Relaxed surfaces of Ag13Te (Cmcm)

Miller indices refer to the conventional cell with roughly a = 4.1 Å, b = 58.5 Å, c = 4.1 Å. A slab's termination, or an adsorbate's site, needn't be the most stable one. Unless it was free, the lattice is the bulk crystal's, which may come from another functional.

A (010) slab (26 Ag and 2 Te atoms), relaxed in r2SCAN+rVV10:
28
Lattice="4.1339 0 0 0 4.1343 0 0 0 40.8321" pbc="T T F"
Te 1.033 0 7.149
Ag 3.1 2.067 7.407
Ag 3.1 0 9.447
Ag 1.033 2.067 9.45
Ag 1.033 0 11.45
Ag 3.1 2.067 11.449
Ag 3.1 0 13.444
Ag 1.033 2.067 13.449
Ag 1.033 0 15.436
Ag 3.1 2.067 15.435
Ag 3.1 0 17.422
Ag 1.033 2.067 17.429
Ag 1.033 0 19.419
Ag 3.1 2.067 19.415
Ag 3.1 0 21.413
Ag 1.033 2.067 21.417
Ag 1.033 0 23.41
Ag 3.1 2.067 23.404
Ag 3.1 0 25.396
Ag 1.033 2.067 25.397
Ag 1.033 0 27.388
Ag 3.1 2.067 27.383
Ag 3.1 0 29.382
Ag 1.033 2.067 29.383
Ag 1.033 0 31.385
Ag 3.1 2.067 31.382
Ag 1.033 2.067 33.425
Te 3.1 0 33.683

A (1 13 1) slab (130 Ag and 10 Te atoms), relaxed in r2SCAN+rVV10:
140
Lattice="5.8465 0 0 1.4633 34.9199 0 0 0 25.9228" pbc="T T F"
Te 3.652 21.561 6.853
Ag 6.575 21.691 7.213
Ag 2.198 19.09 7.393
Ag 5.106 19.091 7.392
Ag 3.652 16.641 7.701
Ag 0.728 16.655 7.695
Ag 2.185 14.204 7.924
Ag 5.119 14.204 7.925
Te 6.58 24.599 8.035
Ag 2.192 9.308 8.122
Ag 5.114 9.309 8.122
Ag 0.729 11.764 8.052
Ag 3.653 11.768 8.051
Ag 2.193 4.377 8.243
Ag 5.115 4.377 8.244
Ag 0.73 6.847 8.181
Ag 3.654 6.845 8.187
Ag 0.731 1.905 8.301
Ag 3.655 1.904 8.3
Ag 3.656 24.295 8.405
Ag 2.198 31.884 8.428
Ag 5.116 31.883 8.427
Ag 3.656 34.356 8.363
Ag 6.58 34.355 8.365
Ag 2.233 26.961 8.504
Ag 5.085 26.963 8.503
Ag 3.657 29.412 8.496
Ag 6.582 29.422 8.496
Ag 3.652 20.227 9.593
Te 6.577 20.294 9.771
Ag 2.193 17.628 9.945
Ag 5.11 17.631 9.944
Ag 3.653 15.138 10.207
Ag 0.729 15.153 10.221
Ag 0.73 10.197 10.437
Ag 3.653 10.199 10.444
Ag 2.191 12.673 10.371
Ag 5.115 12.674 10.371
Ag 2.19 7.719 10.503
Ag 5.117 7.719 10.504
Ag 2.193 2.76 10.619
Ag 5.116 2.758 10.618
Ag 0.731 5.236 10.558
Ag 3.654 5.24 10.561
Ag 0.734 0.28 10.681
Ag 3.653 0.285 10.681
Ag 3.658 32.719 10.741
Ag 6.579 32.729 10.744
Ag 2.192 30.245 10.806
Ag 5.123 30.241 10.806
Ag 2.18 25.273 10.86
Ag 5.138 25.276 10.859
Ag 3.658 27.746 10.851
Ag 6.583 27.752 10.868
Te 3.658 22.769 10.981
Ag 6.58 22.828 11.033
Ag 6.575 18.499 12.281
Te 3.653 18.643 12.289
Ag 2.197 16.026 12.504
Ag 5.107 16.026 12.504
Ag 2.187 11.078 12.749
Ag 0.729 13.558 12.69
Ag 3.652 13.569 12.687
Ag 0.73 8.596 12.816
Ag 3.653 8.593 12.808
Ag 5.118 11.078 12.75
Ag 0.73 3.624 12.931
Ag 3.655 3.625 12.931
Ag 2.191 6.107 12.869
Ag 5.116 6.108 12.869
Ag 2.194 1.148 12.991
Ag 5.115 1.147 12.992
Ag 3.657 31.096 13.107
Ag 6.581 31.099 13.114
Ag 2.196 33.585 13.054
Ag 5.117 33.584 13.054
Ag 3.658 26.134 13.232
Ag 6.582 26.122 13.236
Ag 2.2 28.614 13.173
Ag 5.116 28.614 13.173
Ag 2.19 23.666 13.418
Ag 5.126 23.666 13.418
Te 6.581 21.049 13.634
Ag 3.659 21.192 13.641
Te 0.73 16.923 14.942
Ag 3.653 16.864 14.889
Ag 2.196 9.447 15.117
Ag 5.11 9.451 15.117
Ag 0.73 11.946 15.072
Ag 3.651 11.94 15.055
Ag 2.208 14.418 15.063
Ag 5.096 14.416 15.064
Ag 2.19 4.492 15.242
Ag 5.117 4.487 15.242
Ag 0.729 6.973 15.181
Ag 3.655 6.963 15.179
Ag 0.731 2.012 15.304
Ag 3.654 2.014 15.304
Ag 2.197 31.973 15.419
Ag 5.117 31.973 15.419
Ag 3.656 34.456 15.365
Ag 6.58 34.452 15.362
Ag 3.658 29.495 15.486
Ag 6.58 29.493 15.479
Ag 2.196 27.019 15.551
Ag 5.119 27.018 15.552
Ag 3.658 24.539 15.702
Ag 6.581 24.554 15.716
Ag 2.194 22.064 15.978
Ag 5.124 22.061 15.979
Te 3.657 19.398 16.151
Ag 6.582 19.465 16.33
Ag 0.73 10.28 17.427
Ag 3.652 10.27 17.427
Ag 2.155 12.731 17.419
Ag 5.149 12.729 17.42
Ag 2.189 7.807 17.495
Ag 5.118 7.809 17.495
Ag 0.731 15.397 17.518
Ag 2.193 2.867 17.622
Ag 5.116 2.868 17.623
Ag 0.731 5.336 17.559
Ag 3.653 5.337 17.558
Ag 0.731 0.395 17.68
Ag 3.655 0.395 17.679
Ag 3.657 32.845 17.741
Ag 6.58 32.846 17.736
Ag 2.195 30.383 17.801
Ag 5.12 30.383 17.801
Te 3.654 15.093 17.887
Ag 3.658 27.928 17.871
Ag 6.581 27.924 17.872
Ag 2.202 25.487 17.999
Ag 5.114 25.488 17.998
Ag 3.659 23.036 18.227
Ag 6.582 23.05 18.222
Ag 2.19 20.602 18.53
Ag 5.128 20.601 18.531
Ag 3.659 18.001 18.71
Te 6.582 18.131 19.07

A (001) slab (78 Ag and 6 Te atoms), relaxed in r2SCAN+rVV10 with the first 28 atoms held:
84
Lattice="4.1343 0 0 -2.0671 29.2977 0 0 0 24.7348" pbc="T T F"
Ag 2.067 0.998 11.334
Ag 0 2.994 11.334
Ag 2.067 4.987 11.334
Ag 0 6.978 11.334
Ag 2.067 8.98 11.334
Ag 0 10.977 11.334
Ag 2.067 13.075 11.334
Te 2.067 16.082 11.334
Ag 0 18.323 11.334
Ag 2.067 20.326 11.334
Ag 0 22.321 11.334
Ag 2.067 24.311 11.334
Ag 0 26.306 11.334
Ag 2.067 28.301 11.334
Ag 0 0.997 13.401
Ag 2.067 2.992 13.401
Ag 0 4.987 13.401
Ag 2.067 6.976 13.401
Ag 0 8.971 13.401
Ag 2.067 10.974 13.401
Te 0 13.216 13.401
Ag 0 16.222 13.401
Ag 2.067 18.32 13.401
Ag 0 20.318 13.401
Ag 2.067 22.32 13.401
Ag 0 24.311 13.401
Ag 2.067 26.304 13.401
Ag 0 28.299 13.401
Te 2.067 17.016 6.273
Ag 2.067 4.977 7.25
Ag 2.067 0.993 7.257
Ag 0 2.979 7.256
Ag 0 6.959 7.261
Ag 2.067 8.908 7.292
Ag 0 10.823 7.321
Ag 0 18.484 7.252
Ag 2.067 20.402 7.301
Ag 0 22.323 7.279
Ag 2.067 24.317 7.257
Ag 0 26.308 7.257
Ag 2.067 28.302 7.258
Ag 2.067 14.853 7.859
Te 0 13.215 8.872
Ag 0 16.295 9.173
Ag 0 0.993 9.284
Ag 2.067 2.984 9.278
Ag 0 4.972 9.273
Ag 2.067 6.941 9.3
Ag 0 8.94 9.318
Ag 2.067 11.003 9.315
Ag 2.067 18.278 9.257
Ag 0 20.338 9.328
Ag 2.067 22.345 9.296
Ag 0 24.329 9.28
Ag 2.067 26.31 9.281
Ag 0 28.305 9.277
Ag 0 6.952 15.438
Ag 2.067 8.959 15.407
Ag 0 18.295 15.42
Ag 2.067 20.358 15.416
Ag 0 22.357 15.435
Ag 2.067 0.993 15.458
Ag 0 2.988 15.454
Ag 2.067 4.969 15.455
Ag 0 11.02 15.478
Ag 2.067 24.326 15.462
Ag 0 26.313 15.457
Ag 2.067 28.305 15.451
Ag 2.067 13.002 15.561
Te 2.067 16.082 15.863
Ag 0 14.445 16.876
Ag 0 8.896 17.434
Ag 2.067 18.475 17.414
Ag 0 20.389 17.443
Ag 0 0.996 17.477
Ag 2.067 2.989 17.478
Ag 0 4.98 17.478
Ag 2.067 6.975 17.456
Ag 2.067 10.814 17.483
Ag 2.067 22.338 17.473
Ag 0 24.321 17.485
Ag 2.067 26.319 17.479
Ag 0 28.304 17.478
Te 0 12.282 18.461

A (1 15 1) slab (130 Ag and 10 Te atoms), relaxed in r2SCAN+rVV10 with the first 28 atoms held:
140
Lattice="5.8465 0 0 -1.4597 36.5928 0 0 0 24.3854" pbc="T T F"
Te 3.656 22.947 11.881
Ag 0.732 23.059 11.965
Ag -0.729 25.617 12.054
Ag 2.194 25.615 12.052
Ag 0.733 28.096 12.084
Ag 3.656 28.089 12.078
Ag -0.729 30.568 12.108
Ag 2.194 30.57 12.109
Ag 0.733 33.038 12.131
Ag 3.656 33.038 12.13
Ag 2.193 1.391 12.181
Ag 5.116 1.39 12.18
Ag 0.731 3.863 12.205
Ag 3.655 3.864 12.206
Ag 2.193 6.336 12.23
Ag 5.116 6.338 12.231
Ag -0.729 35.511 12.155
Ag 2.195 35.509 12.154
Ag 0.732 8.809 12.255
Ag 3.655 8.809 12.255
Ag 2.193 11.279 12.278
Ag 5.117 11.278 12.277
Ag 0.732 13.751 12.302
Ag 3.655 13.758 12.307
Ag 2.194 16.23 12.332
Ag 5.117 16.233 12.333
Ag 0.732 18.788 12.42
Te 3.655 18.901 12.504
Te 3.656 26.945 6.944
Ag 0.734 26.849 7.325
Te 3.66 22.175 7.392
Ag -0.711 29.285 7.37
Ag 2.18 29.286 7.371
Ag 3.657 31.686 7.447
Ag 0.73 2.391 7.513
Ag 3.654 2.391 7.512
Ag 2.192 4.851 7.541
Ag 5.115 4.851 7.54
Ag 0.733 31.662 7.451
Ag -0.723 34.098 7.462
Ag 2.189 34.097 7.461
Ag 0.733 36.537 7.485
Ag 3.656 36.534 7.487
Ag 0.731 7.315 7.562
Ag 3.654 7.314 7.565
Ag 2.193 9.78 7.59
Ag 5.115 9.78 7.589
Ag 0.731 12.252 7.61
Ag 3.655 12.257 7.605
Ag 2.188 14.724 7.647
Ag 5.123 14.724 7.648
Ag 0.734 22.218 7.603
Ag 0.733 17.217 7.709
Ag 3.655 17.201 7.718
Ag -0.735 19.669 7.693
Ag 2.209 19.671 7.692
Te 0.735 24.702 9.244
Ag 3.657 24.623 9.374
Ag -0.771 27.258 9.72
Ag 2.236 27.262 9.721
Ag 0.734 0.644 9.837
Ag 3.651 0.651 9.838
Ag 0.733 29.775 9.762
Ag 3.657 29.799 9.781
Ag -0.731 32.288 9.797
Ag 2.197 32.284 9.796
Ag 0.735 34.757 9.815
Ag 3.655 34.771 9.815
Ag 2.191 3.121 9.864
Ag 5.117 3.117 9.863
Ag 0.731 5.593 9.887
Ag 3.654 5.594 9.888
Ag 2.191 8.067 9.913
Ag 5.118 8.068 9.914
Ag 0.732 10.541 9.934
Ag 3.654 10.539 9.937
Ag 2.195 13.011 9.957
Ag 5.115 13.012 9.957
Ag 0.731 15.51 10.006
Ag 3.656 15.497 9.989
Ag 3.659 20.71 9.999
Ag 2.193 18.031 10.052
Ag 5.112 18.032 10.052
Te 0.737 20.749 10.17
Te 0.728 21.098 14.215
Ag -0.728 23.816 14.333
Ag 2.199 23.815 14.333
Ag 3.652 21.137 14.387
Ag 0.734 26.337 14.379
Ag 3.655 26.35 14.396
Ag -0.73 28.836 14.429
Ag 2.196 28.836 14.428
Ag 3.656 31.308 14.449
Ag 0.733 2.133 14.522
Ag 3.653 2.137 14.523
Ag 2.19 4.611 14.548
Ag 5.12 4.604 14.547
Ag 0.733 31.306 14.452
Ag -0.727 33.78 14.473
Ag 2.193 33.779 14.472
Ag 0.733 36.255 14.498
Ag 3.657 36.253 14.497
Ag 0.73 7.09 14.571
Ag 3.656 7.076 14.571
Ag 2.196 9.56 14.588
Ag 5.114 9.563 14.59
Ag 3.653 12.048 14.605
Ag 0.731 12.072 14.623
Ag 2.235 14.589 14.666
Ag 5.075 14.585 14.664
Ag 3.654 17.225 15.012
Te 0.729 17.145 15.141
Ag -0.745 22.177 16.693
Ag 2.199 22.178 16.692
Ag 0.731 24.63 16.676
Ag 3.655 24.646 16.667
Ag -0.724 27.123 16.739
Ag 2.187 27.123 16.737
Ag 0.732 0.403 16.844
Ag 3.655 0.403 16.845
Ag 0.73 19.629 16.782
Ag 0.733 29.595 16.776
Ag 3.656 29.59 16.781
Ag -0.729 32.067 16.796
Ag 2.196 32.068 16.796
Ag 0.733 34.532 16.824
Ag 3.657 34.533 16.82
Ag 2.194 2.863 16.873
Ag 5.116 2.863 16.873
Ag 0.732 5.31 16.9
Ag 3.655 5.313 16.898
Ag 2.188 7.749 16.923
Ag 5.122 7.75 16.924
Ag 0.731 10.185 16.934
Ag 3.654 10.162 16.938
Ag 2.176 12.562 17.016
Ag 5.131 12.562 17.015
Te 3.651 19.672 16.994
Ag 0.731 14.998 17.06
Te 3.654 14.902 17.441

A (1 13 1) slab (130 Ag and 10 Te atoms), relaxed in r2SCAN+rVV10 with the first 56 atoms held:
140
Lattice="5.8465 0 0 1.4633 34.9199 0 0 0 26.5233" pbc="T T F"
Ag 6.58 24.888 11.179
Ag 2.195 22.33 11.262
Ag 5.118 22.333 11.264
Te 3.656 25.006 11.256
Ag 3.656 19.862 11.403
Ag 6.579 19.854 11.399
Ag 2.194 17.387 11.54
Ag 5.118 17.385 11.539
Ag 0.733 14.921 11.683
Ag 3.656 14.921 11.683
Ag 2.194 12.452 11.824
Ag 5.117 12.454 11.825
Ag 0.732 9.982 11.965
Ag 3.656 9.984 11.966
Ag 2.194 7.515 12.106
Ag 5.117 7.513 12.105
Ag 0.732 5.045 12.247
Ag 3.655 5.043 12.246
Ag 2.194 2.577 12.388
Ag 5.117 2.576 12.388
Ag 0.732 0.111 12.531
Ag 3.655 0.112 12.531
Ag 3.657 32.563 12.672
Ag 6.58 32.555 12.667
Te 6.58 27.411 12.815
Ag 2.195 30.087 12.808
Ag 5.118 30.084 12.807
Ag 3.656 27.529 12.892
Ag 3.656 23.298 13.632
Ag 2.194 20.742 13.716
Ag 5.118 20.74 13.715
Te 6.579 23.416 13.708
Ag 3.656 18.264 13.851
Ag 6.579 18.271 13.856
Ag 2.194 15.795 13.992
Ag 5.117 15.796 13.993
Ag 0.732 13.33 14.136
Ag 3.656 13.33 14.136
Ag 2.194 10.863 14.278
Ag 5.117 10.861 14.277
Ag 0.732 8.393 14.418
Ag 3.655 8.392 14.417
Ag 2.194 5.923 14.558
Ag 5.117 5.924 14.559
Ag 0.732 3.453 14.698
Ag 3.655 3.455 14.699
Ag 2.193 0.986 14.84
Ag 5.117 0.986 14.84
Ag 2.195 33.441 14.984
Ag 5.118 33.44 14.983
Ag 3.656 30.965 15.12
Ag 6.58 30.972 15.125
Te 3.656 25.82 15.268
Ag 6.579 25.938 15.344
Ag 2.195 28.494 15.259
Ag 5.118 28.496 15.261
Ag 2.193 10.586 7.34
Ag 5.118 10.586 7.341
Ag 0.732 8.153 7.396
Ag 3.656 8.153 7.397
Ag 2.194 5.715 7.53
Ag 5.117 5.712 7.532
Te 6.582 31.006 7.632
Ag 0.737 3.278 7.666
Ag 3.651 3.279 7.669
Ag 2.195 0.844 7.819
Ag 5.116 0.869 7.812
Ag 2.208 33.384 7.901
Ag 5.104 33.381 7.902
Ag 3.656 30.949 8.016
Te 6.579 26.327 8.49
Ag 3.656 26.39 8.628
Ag 2.183 23.85 8.83
Ag 5.129 23.85 8.829
Ag 3.657 21.406 8.967
Ag 6.579 21.392 8.982
Ag 2.199 18.936 9.103
Ag 5.114 18.935 9.102
Ag 0.734 16.494 9.236
Ag 3.655 16.488 9.243
Ag 2.194 14.047 9.364
Ag 5.119 14.049 9.366
Ag 0.732 11.625 9.509
Ag 3.656 11.624 9.506
Ag 2.195 9.101 9.705
Ag 5.117 9.097 9.706
Ag 0.735 6.616 9.822
Ag 3.653 6.613 9.821
Ag 2.193 4.132 9.966
Ag 5.118 4.145 9.965
Ag 0.729 1.664 10.112
Ag 3.658 1.665 10.112
Te 3.652 28.958 10.098
Ag 6.575 28.953 10.198
Ag 3.656 34.079 10.245
Ag 6.578 34.103 10.263
Ag 2.156 31.573 10.373
Ag 5.152 31.572 10.374
Ag 2.16 19.254 16.149
Ag 5.157 19.254 16.15
Ag 0.734 16.724 16.26
Ag 3.656 16.747 16.278
Ag 6.584 21.874 16.325
Ag 2.191 14.241 16.411
Ag 5.12 14.242 16.412
Te 3.66 21.868 16.426
Ag 0.731 11.762 16.558
Ag 3.656 11.774 16.557
Ag 2.196 9.293 16.702
Ag 5.114 9.29 16.701
Ag 0.732 6.81 16.818
Ag 3.654 6.806 16.818
Ag 2.193 4.282 17.017
Ag 5.117 4.282 17.014
Ag 0.73 1.857 17.158
Ag 3.655 1.86 17.159
Ag 3.657 34.338 17.281
Ag 6.578 34.332 17.287
Ag 2.198 31.891 17.421
Ag 5.114 31.89 17.42
Ag 6.579 29.434 17.542
Ag 3.655 29.421 17.557
Ag 2.183 26.976 17.694
Ag 5.129 26.977 17.693
Ag 3.656 24.436 17.896
Te 6.58 24.499 18.033
Ag 3.656 19.877 18.507
Ag 2.208 17.445 18.621
Ag 5.104 17.443 18.622
Ag 0.733 15.037 18.711
Ag 3.654 15.063 18.704
Ag 2.198 12.628 18.855
Ag 5.112 12.628 18.857
Te 6.577 19.82 18.891
Ag 0.732 10.195 18.991
Ag 3.655 10.191 18.994
Ag 2.193 7.754 19.126
Ag 5.117 7.754 19.127
Ag 0.731 5.32 19.183
Ag 3.656 5.32 19.183

A (1 11 1) slab (104 Ag and 8 Te atoms), relaxed in r2SCAN+rVV10 with the first 40 atoms held:
112
Lattice="5.8465 0 0 -1.4602 33.4194 0 0 0 24.3453" pbc="T T F"
Te 3.657 27.81 10.299
Ag 2.194 12.821 10.41
Ag 5.118 12.819 10.409
Ag 0.733 27.934 10.367
Ag 0.733 10.368 10.731
Ag 3.656 10.367 10.73
Ag 2.194 7.914 11.052
Ag 5.117 7.916 11.052
Ag 0.732 5.462 11.373
Ag 3.656 5.464 11.374
Ag 0.733 23.768 11.416
Te 3.656 23.892 11.483
Ag 2.194 3.011 11.695
Ag 5.117 3.012 11.696
Ag -0.729 21.226 11.688
Ag 2.195 21.223 11.686
Ag 0.732 0.564 12.02
Ag 3.655 0.563 12.019
Ag 0.733 18.764 12.004
Ag 3.656 18.772 12.008
Ag 2.194 16.313 12.326
Ag 5.118 16.312 12.325
Ag 0.733 31.524 12.337
Ag 3.657 31.532 12.341
Ag 0.733 13.865 12.65
Ag 3.656 13.865 12.65
Ag -0.728 29.07 12.658
Ag 2.195 29.072 12.659
Te 0.733 26.404 12.862
Ag 3.656 26.527 12.93
Ag 2.194 11.413 12.971
Ag 5.117 11.415 12.972
Ag 0.732 8.96 13.293
Ag 3.656 8.962 13.294
Ag 2.194 6.51 13.615
Ag 5.117 6.508 13.614
Ag 0.732 4.057 13.937
Ag 3.655 4.055 13.936
Ag 3.656 22.362 13.978
Te 0.733 22.485 14.046
Ag 5.112 0.913 7.375
Ag 2.191 0.955 7.36
Ag -0.725 19.04 7.357
Ag 2.19 19.038 7.358
Te 0.722 29.589 7.439
Ag -0.746 31.973 7.525
Ag 2.203 31.968 7.523
Ag 0.731 16.605 7.572
Ag 3.657 16.605 7.574
Ag 2.192 14.173 7.88
Ag 5.119 14.17 7.88
Ag 3.649 29.54 7.873
Ag 0.733 11.73 8.182
Ag 3.654 11.729 8.19
Ag 2.193 9.292 8.507
Ag 5.117 9.295 8.506
Te 0.732 25.123 8.596
Ag 0.73 6.858 8.823
Ag 3.657 6.858 8.824
Ag 3.655 25.207 8.834
Ag 2.194 4.437 9.113
Ag 5.115 4.426 9.114
Ag -0.711 22.678 9.124
Ag 2.177 22.677 9.122
Ag 0.732 20.235 9.444
Ag 3.657 20.259 9.424
Ag 0.733 2.03 9.474
Ag 3.651 2.031 9.475
Ag -0.736 17.721 9.81
Ag 2.2 17.722 9.81
Ag 0.733 32.947 9.831
Ag 3.654 32.912 9.824
Ag 0.732 15.262 10.108
Ag 3.655 15.263 10.109
Ag -0.697 30.45 10.106
Ag 2.163 30.45 10.108
Ag 2.194 1.613 14.236
Ag 5.117 1.614 14.237
Ag -0.76 19.845 14.24
Ag 2.226 19.846 14.237
Ag 3.656 17.349 14.514
Ag 0.735 17.384 14.522
Ag -0.721 32.575 14.535
Ag 2.189 32.574 14.535
Ag 2.198 14.845 14.87
Ag 5.116 14.846 14.871
Ag 0.733 30.037 14.921
Ag 3.658 30.061 14.901
Ag 3.656 12.439 15.232
Ag 0.734 12.45 15.232
Ag -0.746 27.618 15.221
Ag 2.212 27.619 15.223
Ag 2.192 10.019 15.521
Ag 5.12 10.018 15.522
Ag 0.735 25.089 15.511
Te 3.657 25.172 15.75
Ag 0.732 7.581 15.84
Ag 3.656 7.585 15.838
Ag 2.195 5.147 16.155
Ag 5.116 5.146 16.163
Ag 0.73 2.706 16.466
Ag 3.658 2.703 16.465
Ag 0.74 20.756 16.472
Ag 2.192 0.272 16.771
Ag 5.119 0.271 16.773
Ag -0.711 18.323 16.821
Ag 2.186 18.328 16.822
Te 3.667 20.707 16.907
Ag 3.658 15.921 16.985
Ag 0.737 15.963 16.97
Ag -0.732 31.256 16.988
Ag 2.199 31.258 16.987
